Relaxed crystal structures

LiHfS2 (R3m), relaxed in r2SCAN+rVV10:
{"group": "R3m", "cell": {"a": 3.538, "c": 19.523}, "sites": [["Li", "3a", 0, 0, 0], ["Hf", "3a", 0, 0, 0.1687], ["S", "3a", 0, 0, 0.5818], ["S", "3a", 0, 0, 0.756]]}

LiHfSe2 (P-3m1), relaxed in r2SCAN+rVV10:
{"group": "P-3m1", "cell": {"a": 3.695, "c": 6.589}, "sites": [["Li", "1a", 0, 0, 0], ["Hf", "1b", 0, 0, 0.5], ["Se", "2d", "1/3", "2/3", 0.2505]]}

Hf9Mo4B (P63/mmc), relaxed in r2SCAN+rVV10:
{"group": "P6_3/mmc", "cell": {"a": 8.512, "c": 8.454}, "sites": [["Hf", "6h", 0.5404, 0.0808, 0.25], ["Hf", "12k", 0.2038, 0.4076, 0.055], ["Mo", "2a", 0, 0, 0], ["Mo", "6h", 0.8895, 0.779, 0.25], ["B", "2c", "1/3", "2/3", 0.25]]}

Hf5GaSn3 (P63/mcm), relaxed in r2SCAN+rVV10:
{"group": "P6_3/mcm", "cell": {"a": 8.567, "c": 5.786}, "sites": [["Hf", "4d", "1/3", "2/3", 0], ["Hf", "6g", 0.2658, 0, 0.25], ["Ga", "2b", 0, 0, 0], ["Sn", "6g", 0.6104, 0, 0.25]]}

HfAs (P63/mmc), relaxed in r2SCAN+rVV10:
{"group": "P6_3/mmc", "cell": {"a": 3.779, "c": 12.659}, "sites": [["Hf", "4f", "1/3", "2/3", 0.6172], ["As", "2a", 0, 0, 0], ["As", "2c", "1/3", "2/3", 0.25]]}

SnC (Fm-3m), relaxed in r2SCAN+rVV10:
{"group": "Fm-3m", "cell": {"a": 4.74}, "sites": [["Sn", "4a", 0, 0, 0], ["C", "4b", 0.5, 0.5, 0.5]]}

LiTiSe2 (P-3m1), relaxed in LDA:
{"group": "P-3m1", "cell": {"a": 3.521, "c": 6.341}, "sites": [["Li", "1a", 0, 0, 0], ["Ti", "1b", 0, 0, 0.5], ["Se", "2d", "1/3", "2/3", 0.2575]]}
